Relaxed structures: Cs2ZnSnTe4

In Cs2ZnSnTe4, one Sn atom in 4 was replaced by Ga, Ge or Pb. All runs used one cell of 32 atoms, in which the atoms and the lattice relaxed.

Cs2ZnSnTe4 (I-42m), relaxed in r2SCAN:
{"group": "I-42m", "cell": {"a": 9.226, "c": 7.364}, "sites": [["Cs", "4c", 0, 0.5, 0], ["Sn", "2b", 0, 0, 0.5], ["Te", "8i", 0.1569, 0.1569, 0.7553], ["Zn", "2a", 0, 0, 0]]}

Ga substituting for Sn in Cs2ZnSnTe4 (I-42m), 1 in 4, relaxed in r2SCAN:
{"group": "I-4m2", "cell": {"a": 12.96, "c": 14.747}, "sites": [["Cs", "8g", 0.2473, 0.2473, 0.5], ["Cs", "8h", 0.2478, 0.2522, 0.25], ["Ga", "2b", 0, 0, 0.5], ["Sn", "2a", 0, 0, 0], ["Sn", "2c", 0, 0.5, 0.25], ["Sn", "2d", 0, 0.5, 0.75], ["Te", "8i", 0, 0.1506, 0.3776], ["Te", "8i", 0, 0.1571, 0.872], ["Te", "8i", 0, 0.3424, 0.6226], ["Te", "8i", 0, 0.3434, 0.121], ["Zn", "4e", 0, 0, 0.2522], ["Zn", "4f", 0, 0.5, 0.501]]}

Ga substituting for Sn in Cs2ZnSnTe4 (I-42m), 1 in 4, relaxed in PBEsol:
{"group": "I-4m2", "cell": {"a": 12.628, "c": 14.531}, "sites": [["Cs", "8g", 0.2478, 0.2478, 0.5], ["Cs", "8h", 0.2475, 0.2525, 0.25], ["Ga", "2b", 0, 0, 0.5], ["Sn", "2a", 0, 0, 0], ["Sn", "2c", 0, 0.5, 0.25], ["Sn", "2d", 0, 0.5, 0.75], ["Te", "8i", 0, 0.1552, 0.3774], ["Te", "8i", 0, 0.1614, 0.8707], ["Te", "8i", 0, 0.3375, 0.6219], ["Te", "8i", 0, 0.3392, 0.1195], ["Zn", "4e", 0, 0, 0.2528], ["Zn", "4f", 0, 0.5, 0.5015]]}

Ge substituting for Sn in Cs2ZnSnTe4 (I-42m), 1 in 4, relaxed in r2SCAN:
{"group": "I-4m2", "cell": {"a": 13.027, "c": 14.652}, "sites": [["Cs", "8g", 0.2493, 0.2493, 0], ["Cs", "8h", 0.249, 0.251, 0.25], ["Ge", "2b", 0, 0, 0.5], ["Sn", "2a", 0, 0, 0], ["Sn", "2c", 0, 0.5, 0.25], ["Sn", "2d", 0, 0.5, 0.75], ["Te", "8i", 0, 0.1508, 0.3815], ["Te", "8i", 0, 0.1564, 0.8708], ["Te", "8i", 0, 0.3423, 0.6223], ["Te", "8i", 0, 0.3427, 0.1223], ["Zn", "4e", 0, 0, 0.2532], ["Zn", "4f", 0, 0.5, 0.5007]]}

Ge substituting for Sn in Cs2ZnSnTe4 (I-42m), 1 in 4, relaxed in PBEsol:
{"group": "I-4m2", "cell": {"a": 12.707, "c": 14.432}, "sites": [["Cs", "8g", 0.2492, 0.2492, 0], ["Cs", "8h", 0.2489, 0.2511, 0.25], ["Ge", "2b", 0, 0, 0.5], ["Sn", "2a", 0, 0, 0], ["Sn", "2c", 0, 0.5, 0.25], ["Sn", "2d", 0, 0.5, 0.75], ["Te", "8i", 0, 0.1549, 0.3807], ["Te", "8i", 0, 0.1608, 0.8697], ["Te", "8i", 0, 0.3376, 0.6214], ["Te", "8i", 0, 0.3384, 0.1211], ["Zn", "4e", 0, 0, 0.253], ["Zn", "4f", 0, 0.5, 0.5009]]}

Pb substituting for Sn in Cs2ZnSnTe4 (I-42m), 1 in 4, relaxed in r2SCAN:
{"group": "I-4m2", "cell": {"a": 13.052, "c": 14.768}, "sites": [["Cs", "8g", 0.2493, 0.2493, 0.5], ["Cs", "8h", 0.249, 0.251, 0.75], ["Pb", "2b", 0, 0, 0.5], ["Sn", "2a", 0, 0, 0], ["Sn", "2c", 0, 0.5, 0.25], ["Sn", "2d", 0, 0.5, 0.75], ["Te", "8i", 0, 0.1574, 0.8736], ["Te", "8i", 0, 0.1597, 0.3662], ["Te", "8i", 0, 0.3431, 0.1228], ["Te", "8i", 0, 0.3437, 0.622], ["Zn", "4e", 0, 0, 0.2481], ["Zn", "4f", 0, 0.5, 0.0005]]}

Pb substituting for Sn in Cs2ZnSnTe4 (I-42m), 1 in 4, relaxed in PBEsol:
{"group": "I-4m2", "cell": {"a": 12.736, "c": 14.535}, "sites": [["Cs", "8g", 0.2489, 0.2489, 0.5], ["Cs", "8h", 0.2487, 0.2514, 0.75], ["Pb", "2b", 0, 0, 0.5], ["Sn", "2a", 0, 0, 0], ["Sn", "2c", 0, 0.5, 0.25], ["Sn", "2d", 0, 0.5, 0.75], ["Te", "8i", 0, 0.1618, 0.8727], ["Te", "8i", 0, 0.1643, 0.365], ["Te", "8i", 0, 0.3385, 0.1221], ["Te", "8i", 0, 0.3395, 0.6209], ["Zn", "4e", 0, 0, 0.2482], ["Zn", "4f", 0, 0.5, 0.0008]]}
